Relaxed surfaces of ZnSe (Pbam)

Miller indices refer to the conventional cell with roughly a = 6.6 Å, b = 27.6 Å, c = 4.0 Å. A slab's termination, or an adsorbate's site, needn't be the most stable one. Unless it was free, the lattice is the bulk crystal's, which may come from another functional.

A (221) slab (80 Se and 80 Zn atoms), relaxed in r2SCAN+rVV10:
160
Lattice="10.337 0 0 -4.1711 28.1243 0 0 0 26.4887" pbc="T T F"
Se 6.376 25.756 6.793
Se 1.343 8.105 6.944
Se -1.728 14.034 7.217
Se 6.465 10.422 7.441
Se 4.915 22.105 7.447
Se -0.375 4.604 7.671
Se -0.214 24.364 7.698
Zn 8.393 11.706 7.802
Zn 4.729 24.44 7.86
Zn 6.095 27.727 8.03
Zn 1.737 4.031 8.128
Se 4.974 6.877 8.101
Se 3.338 18.569 8.101
Se 8.449 1.053 8.296
Zn 6.872 8.29 8.401
Se -1.726 21.02 8.423
Zn 1.644 9.753 8.477
Zn 3.186 20.917 8.53
Zn -2.255 25.109 8.453
Zn 0.369 6.797 8.611
Zn 6.861 14.719 8.554
Se 1.875 14.943 8.641
Zn -2.56 18.949 8.679
Se 3.725 3.238 8.939
Zn 5.575 4.886 9.099
Zn 1.656 17.249 9.11
Se -0.018 11.382 9.209
Zn -0.216 13.945 9.186
Zn 6.443 21.885 9.337
Zn 9.26 3.02 9.427
Se 6.745 17.032 9.378
Se 3.232 25.354 9.478
Se -2.265 27.633 9.507
Zn 5.58 11.091 9.591
Zn 3.734 0.923 9.67
Zn 0.991 24.261 9.659
Se 8.721 7.746 9.795
Se 5.301 13.55 9.877
Se 3.466 9.957 10.105
Zn 4.632 18.262 10.116
Zn 3.549 27.729 10.066
Se 1.719 21.845 10.151
Zn 4.037 7.576 10.268
Zn -0.35 20.601 10.403
Se -3.392 24.017 10.441
Se 7.253 4.083 10.507
Zn 3.168 14.609 10.632
Se 1.942 6.354 10.675
Se 0.102 18.149 10.717
Zn -1.106 9.923 10.824
Se 5.604 0.494 11.04
Zn 2.513 4.035 11.129
Se 5.406 20.376 11.092
Zn -1.9 16.8 11.207
Se -1.312 14.452 11.345
Zn 4.846 24.923 11.281
Se 0.456 2.734 11.359
Zn 7.738 6.29 11.477
Zn 0.929 0.309 11.588
Se 7.11 10.854 11.566
Zn 6.903 13.298 11.756
Se 3.746 16.722 11.795
Zn 3.32 21.416 11.923
Se 0.196 24.9 11.909
Se 5.017 27.29 12.027
Zn 6.154 2.606 12.144
Se 5.613 7.276 12.195
Zn 2.518 10.658 12.227
Zn -1.877 23.714 12.326
Se 2.285 13.125 12.359
Se -1.376 21.298 12.53
Zn 1.673 17.747 12.6
Se 0.437 9.486 12.664
Zn 1.029 7.114 12.817
Zn 0.397 27.199 12.766
Se 4.079 3.645 12.922
Zn 6.907 20.073 13.009
Se 3.887 23.509 13.022
Zn 0.248 14.114 13.226
Se 7.379 17.669 13.203
Se 9.306 5.883 13.285
Zn 6.099 9.438 13.263
Se 2.461 0.043 13.467
Zn 9.777 3.479 13.48
Se 2.269 19.907 13.567
Zn 5.319 16.438 13.671
Zn 1.779 24.477 13.723
Se 5.91 14.066 13.824
Zn 4.674 5.805 13.888
Se 7.724 2.254 13.959
Se 4.063 10.427 14.13
Zn 4.054 27.962 14.163
Zn 3.83 12.894 14.262
Se 0.734 16.276 14.294
Zn 0.193 20.946 14.345
Se -2.841 24.387 14.461
Zn 3.028 2.136 14.565
Se 1.981 26.777 14.58
Se 2.601 6.83 14.694
Zn -0.556 10.254 14.733
Se -0.763 12.698 14.923
Zn 5.418 23.243 14.901
Zn -1.391 17.262 15.011
Se 7.659 9.1 15.144
Se 5.891 20.818 15.13
Zn -2.67 26.753 15.207
Zn 8.248 6.752 15.281
Se 0.942 3.176 15.397
Zn 3.835 19.517 15.359
Se 0.743 23.058 15.448
Zn 7.453 13.629 15.665
Se 6.245 5.403 15.772
Se 4.406 17.198 15.814
Zn 3.18 8.943 15.856
Se -0.906 19.469 15.982
Se 5.568 27.659 16.047
Zn 6.698 2.951 16.086
Zn 2.31 15.976 16.221
Se 4.629 1.707 16.338
Zn 1.715 5.29 16.373
Se 2.882 13.595 16.384
Zn -1.373 23.947 16.422
Se 1.047 10.002 16.612
Se 7.963 15.806 16.693
Zn 2.614 22.629 16.819
Zn 1.185 27.416 16.83
Zn 0.768 12.461 16.898
Se 4.441 24.043 16.982
Se -1.056 26.322 17.011
Se -0.398 6.52 17.111
Zn -2.913 20.532 17.062
Zn -0.096 1.667 17.151
Zn 6.563 9.607 17.303
Se 6.365 12.17 17.28
Zn 4.691 6.303 17.379
Zn 0.772 18.666 17.39
Se 2.622 20.314 17.55
Zn 8.907 4.603 17.809
Se 4.472 8.609 17.848
Zn -0.514 8.833 17.934
Zn 5.979 16.755 17.877
Zn 3.161 2.635 17.959
Zn 4.704 13.799 18.012
Zn 4.431 26.567 18.035
Se 8.074 2.532 18.066
Zn -0.525 15.262 18.087
Se -2.102 22.499 18.192
Se 3.009 4.983 18.388
Se 1.373 16.675 18.387
Zn 4.611 19.521 18.36
Zn 6.418 23.949 18.458
Zn -2.552 27.237 18.629
Zn 8.292 11.846 18.687
Se 6.723 18.948 18.818
Se 2.391 27.313 18.79
Se 1.432 1.447 19.042
Se -0.117 13.13 19.048
Se 8.075 9.518 19.271
Se 5.004 15.447 19.545
Se 6.137 25.92 19.696

A (120) slab (64 Se and 64 Zn atoms), relaxed in r2SCAN+rVV10:
128
Lattice="7.9836 0 0 0 30.6223 0 0 0 25.8396" pbc="T T F"
Se 5.988 20.651 6.898
Se 1.996 20.716 7.002
Se 1.996 5.699 7.638
Se 5.988 5.694 7.638
Se -0.001 27.393 7.582
Se 3.992 27.393 7.582
Zn 1.996 22.763 7.901
Zn 0.001 4.407 8.033
Zn 3.99 4.407 8.033
Se 4.247 12.421 8.136
Se 7.729 12.421 8.136
Zn 1.996 12.531 8.119
Zn 4.135 20.494 8.25
Zn 7.841 20.494 8.25
Se 3.996 2.09 8.405
Se 7.98 2.09 8.405
Zn 5.988 28.362 8.428
Zn 1.996 28.326 8.46
Se 0.024 17.876 9.031
Se 3.968 17.876 9.031
Se 5.988 24.206 9.048
Zn 4.032 10.274 9.16
Zn 7.944 10.274 9.16
Zn 4.173 25.723 9.335
Zn 7.802 25.723 9.335
Se 1.996 24.449 9.43
Zn 1.996 16.733 9.623
Zn 5.988 16.787 9.551
Zn 1.996 1.72 9.668
Zn 5.988 1.728 9.687
Se 1.996 9.17 9.745
Zn 1.996 6.565 9.841
Se 5.988 9.104 9.812
Zn 5.988 6.532 9.851
Se 1.996 29.889 10.276
Se 5.988 29.896 10.273
Zn 4.06 13.344 10.457
Zn 7.915 13.344 10.457
Se 1.996 14.635 10.746
Se 4.001 21.263 10.657
Se 7.974 21.263 10.657
Se 5.988 14.755 10.806
Zn 5.988 22.692 10.9
Zn 1.996 22.557 11.086
Se 0.005 6.185 11.189
Se 3.986 6.185 11.189
Zn 0.024 18.923 11.327
Zn 3.968 18.923 11.327
Zn 3.993 29.178 11.452
Zn 7.982 29.178 11.452
Se 4.006 26.744 11.646
Se 7.97 26.744 11.646
Se 1.996 2.723 11.98
Se 5.988 2.716 12.008
Zn 1.996 10.175 12.045
Zn 5.988 10.161 12.079
Se 3.998 11.598 12.16
Se 7.977 11.598 12.16
Zn 0.003 4.038 12.398
Zn 3.989 4.038 12.398
Se 1.996 18.242 12.613
Se 5.988 18.255 12.553
Zn 1.996 26.036 12.798
Zn 5.988 26.064 12.852
Zn 1.996 15.823 12.987
Zn 5.988 15.85 13.042
Se 5.988 23.645 13.227
Se 1.996 23.632 13.286
Zn 3.995 7.227 13.442
Zn 7.981 7.227 13.442
Se 0.006 30.288 13.68
Se 3.986 30.288 13.68
Zn 1.996 1.104 13.761
Zn 5.988 1.089 13.794
Se 1.996 8.548 13.831
Se 5.988 8.541 13.86
Se 0.014 15.142 14.193
Se 3.978 15.142 14.193
Zn 0.002 12.709 14.387
Zn 3.99 12.709 14.387
Zn 4.016 22.963 14.512
Zn 7.959 22.963 14.512
Se 3.997 5.079 14.651
Se 7.978 5.079 14.651
Zn 5.988 19.33 14.754
Zn 1.996 19.195 14.94
Se 1.996 27.131 15.033
Se 5.988 27.252 15.094
Se 0.009 20.624 15.182
Se 3.983 20.624 15.182
Zn 0.068 28.542 15.383
Zn 3.923 28.542 15.383
Se 1.996 11.991 15.567
Se 5.988 11.997 15.563
Se 1.996 2.16 16.028
Zn 1.996 4.732 15.989
Zn 5.988 4.699 15.999
Se 5.988 2.094 16.094
Zn 1.996 9.536 16.153
Zn 5.988 9.545 16.171
Zn 5.988 25.153 16.217
Zn 1.996 25.1 16.289
Se 5.988 17.437 16.409
Zn 0.181 16.163 16.504
Zn 3.81 16.163 16.504
Zn 0.04 0.99 16.679
Zn 3.952 0.99 16.679
Se 1.996 17.681 16.792
Se 4.016 24.011 16.809
Se 7.96 24.011 16.809
Se 0.004 9.174 17.435
Se 3.988 9.174 17.435
Zn 1.996 13.525 17.412
Zn 5.988 13.561 17.38
Zn 0.143 21.392 17.589
Zn 3.849 21.392 17.589
Zn 5.988 29.356 17.721
Se 0.255 29.466 17.704
Se 3.737 29.466 17.704
Zn 3.993 6.857 17.806
Zn 7.982 6.857 17.806
Zn 5.988 19.123 17.938
Se 1.996 5.57 18.202
Se 5.988 5.565 18.202
Se 0.001 14.494 18.258
Se 3.991 14.494 18.258
Se 5.988 21.171 18.838
Se 1.996 21.236 18.942
